Relaxed surfaces of Fe3Pt (P4/mmm)

Miller indices refer to the conventional cell with roughly a = 2.8 Å, c = 13.2 Å. A slab's termination, or an adsorbate's site, needn't be the most stable one. Unless it was free, the lattice is the bulk crystal's, which may come from another functional.

A (001) slab (6 Fe and 2 Pt atoms, net moment 17.4 μB), relaxed in RPBE with the first 4 atoms held:
8
Lattice="2.8307 0 0 0 2.8307 0 0 0 25.736" pbc="T T F"
Fe 0 0 5.921
Fe 1.415 1.415 7.365
Fe 0 0 8.873
Fe 1.415 1.415 10.348
Fe 0 0 11.867
Pt 1.415 1.415 13.623
Fe 0 0 15.517
Pt 1.415 1.415 17.232

A (001) slab with H added as an adsorbate (30 Fe, 1 H and 10 Pt atoms, net moment 86.5 μB), relaxed in RPBE with the first 20 atoms held:
41
Lattice="2.8307 5.6614 0 -5.6614 2.8307 0 0 0 25.736" pbc="T T F"
Pt -1.415 1.415 5.993
Pt -4.246 4.246 5.993
Pt -1.415 4.246 5.993
Pt 1.415 4.246 5.993
Pt -1.415 7.077 5.993
Fe 0 0 7.707
Fe -2.831 2.831 7.707
Fe 0 2.831 7.707
Fe -2.831 5.661 7.707
Fe 0 5.661 7.707
Pt -1.415 1.415 9.602
Pt -4.246 4.246 9.602
Pt -1.415 4.246 9.602
Pt 1.415 4.246 9.602
Pt -1.415 7.077 9.602
Fe 0 0 11.367
Fe -2.831 2.831 11.367
Fe 0 2.831 11.367
Fe -2.831 5.661 11.367
Fe 0 5.661 11.367
Fe -1.416 1.417 12.886
Fe -4.246 4.246 12.881
Fe -1.415 4.245 12.886
Fe 1.417 4.247 12.886
Fe -1.417 7.076 12.886
Fe -5.656 2.837 14.364
Fe -2.837 2.836 14.364
Fe 0.007 2.825 14.364
Fe -2.836 5.655 14.364
Fe 0 5.661 14.358
Fe -1.429 1.417 15.863
Fe -4.246 4.246 15.91
Fe -1.402 4.244 15.863
Fe 1.417 4.26 15.863
Fe -1.417 7.063 15.863
Fe -2.799 2.772 17.308
Fe -0.032 2.889 17.308
Fe 2.772 5.629 17.308
Fe -2.772 5.694 17.308
Fe 0 5.661 17.349
H -4.246 4.246 17.662

A (001) slab with H added as an adsorbate (30 Fe, 1 H and 10 Pt atoms, net moment 86.7 μB), relaxed in RPBE with the first 20 atoms held:
41
Lattice="2.8307 5.6614 0 -5.6614 2.8307 0 0 0 25.736" pbc="T T F"
Fe 0 0 5.921
Fe -2.831 2.831 5.921
Fe 0 2.831 5.921
Fe -2.831 5.661 5.921
Fe 0 5.661 5.921
Fe -1.415 1.415 7.365
Fe -4.246 4.246 7.365
Fe -1.415 4.246 7.365
Fe 1.415 4.246 7.365
Fe -1.415 7.077 7.365
Fe 0 0 8.873
Fe -2.831 2.831 8.873
Fe 0 2.831 8.873
Fe -2.831 5.661 8.873
Fe 0 5.661 8.873
Fe -1.415 1.415 10.348
Fe -4.246 4.246 10.348
Fe -1.415 4.246 10.348
Fe 1.415 4.246 10.348
Fe -1.415 7.077 10.348
Fe -0.001 0.001 11.867
Fe -2.831 2.831 11.867
Fe 0.001 2.829 11.867
Fe -2.833 5.66 11.867
Fe 0.002 5.663 11.867
Pt -1.413 1.414 13.636
Pt -4.248 4.248 13.636
Pt -1.415 4.245 13.62
Pt 1.415 4.246 13.627
Pt -1.415 7.078 13.62
Fe -0.007 0.011 15.538
Fe -2.831 2.831 15.496
Fe 0.007 2.82 15.538
Fe 0 5.649 15.507
Fe -2.83 5.674 15.507
Pt 1.415 4.246 17.237
Pt -1.435 4.256 17.209
Pt -1.396 7.067 17.209
Pt -1.451 1.423 17.3
Pt -4.211 4.239 17.3
H 0 1.415 18.279

A (001) slab with H added as an adsorbate (30 Fe, 1 H and 10 Pt atoms, net moment 86.4 μB), relaxed in RPBE with the first 20 atoms held:
41
Lattice="2.8307 5.6614 0 -5.6614 2.8307 0 0 0 25.736" pbc="T T F"
Pt -1.415 1.415 5.993
Pt -4.246 4.246 5.993
Pt -1.415 4.246 5.993
Pt 1.415 4.246 5.993
Pt -1.415 7.077 5.993
Fe 0 0 7.707
Fe -2.831 2.831 7.707
Fe 0 2.831 7.707
Fe -2.831 5.661 7.707
Fe 0 5.661 7.707
Pt -1.415 1.415 9.602
Pt -4.246 4.246 9.602
Pt -1.415 4.246 9.602
Pt 1.415 4.246 9.602
Pt -1.415 7.077 9.602
Fe 0 0 11.367
Fe -2.831 2.831 11.367
Fe 0 2.831 11.367
Fe -2.831 5.661 11.367
Fe 0 5.661 11.367
Fe -1.415 1.413 12.887
Fe -4.246 4.248 12.887
Fe -1.414 4.244 12.884
Fe 1.415 4.246 12.888
Fe -1.416 7.078 12.884
Fe -2.831 2.831 14.356
Fe 0 2.833 14.367
Fe -2.823 5.668 14.362
Fe -0.007 5.655 14.362
Fe -2.83 8.49 14.367
Fe -1.434 1.409 15.848
Fe -4.228 4.252 15.848
Fe -1.416 4.238 15.874
Fe 1.415 4.246 15.87
Fe -1.415 7.085 15.874
Fe -2.831 2.831 17.292
Fe 0.007 5.59 17.298
Fe -2.837 5.733 17.298
Fe -0.011 0.121 17.375
Fe 0.011 2.71 17.375
H 0 1.415 18.509

A (001) slab with N added as an adsorbate (30 Fe, 1 N and 10 Pt atoms, net moment 85.2 μB), relaxed in RPBE with the first 20 atoms held:
41
Lattice="2.8307 5.6614 0 -5.6614 2.8307 0 0 0 25.736" pbc="T T F"
Pt -1.415 1.415 5.993
Pt -4.246 4.246 5.993
Pt -1.415 4.246 5.993
Pt 1.415 4.246 5.993
Pt -1.415 7.077 5.993
Fe 0 0 7.707
Fe -2.831 2.831 7.707
Fe 0 2.831 7.707
Fe -2.831 5.661 7.707
Fe 0 5.661 7.707
Pt -1.415 1.415 9.602
Pt -4.246 4.246 9.602
Pt -1.415 4.246 9.602
Pt 1.415 4.246 9.602
Pt -1.415 7.077 9.602
Fe 0 0 11.367
Fe -2.831 2.831 11.367
Fe 0 2.831 11.367
Fe -2.831 5.661 11.367
Fe 0 5.661 11.367
Fe -1.417 1.415 12.88
Fe -4.245 4.246 12.88
Fe -1.415 4.245 12.88
Fe 1.415 4.246 12.88
Fe -1.415 7.078 12.88
Fe -5.651 2.839 14.356
Fe -2.831 2.831 14.367
Fe -0.01 2.822 14.356
Fe -2.822 5.651 14.356
Fe -0.008 5.672 14.356
Fe 1.415 4.246 15.738
Fe -1.414 1.429 15.88
Fe -4.248 4.232 15.88
Fe -1.429 4.248 15.88
Fe -1.402 7.075 15.88
Fe -2.831 2.831 17.312
Fe 0.087 2.87 17.328
Fe 0.04 5.574 17.328
Fe 2.743 5.622 17.328
Fe -2.87 5.749 17.328
N 1.415 4.246 17.742

A (001) slab (30 Fe and 10 Pt atoms, net moment 87 μB), relaxed in RPBE with the first 20 atoms held:
40
Lattice="2.8307 5.6614 0 -5.6614 2.8307 0 0 0 25.736" pbc="T T F"
Pt -1.415 1.415 5.993
Pt -4.246 4.246 5.993
Pt -1.415 4.246 5.993
Pt 1.415 4.246 5.993
Pt -1.415 7.077 5.993
Fe 0 0 7.707
Fe -2.831 2.831 7.707
Fe 0 2.831 7.707
Fe -2.831 5.661 7.707
Fe 0 5.661 7.707
Pt -1.415 1.415 9.602
Pt -4.246 4.246 9.602
Pt -1.415 4.246 9.602
Pt 1.415 4.246 9.602
Pt -1.415 7.077 9.602
Fe 0 0 11.367
Fe -2.831 2.831 11.367
Fe 0 2.831 11.367
Fe -2.831 5.661 11.367
Fe 0 5.661 11.367
Fe -1.416 1.415 12.885
Fe -4.246 4.246 12.885
Fe -1.415 4.246 12.885
Fe 1.415 4.246 12.886
Fe -1.416 7.077 12.885
Fe 0 0.001 14.364
Fe -2.831 2.831 14.364
Fe 0 2.83 14.364
Fe -2.83 5.661 14.364
Fe -0.001 5.662 14.364
Fe -1.416 1.416 15.873
Fe -4.245 4.246 15.873
Fe -1.416 4.245 15.873
Fe 1.415 4.246 15.871
Fe -1.415 7.078 15.873
Fe -2.831 2.831 17.314
Fe 0.005 2.829 17.314
Fe -2.829 5.667 17.314
Fe -0.002 5.656 17.314
Fe 2.825 5.663 17.314
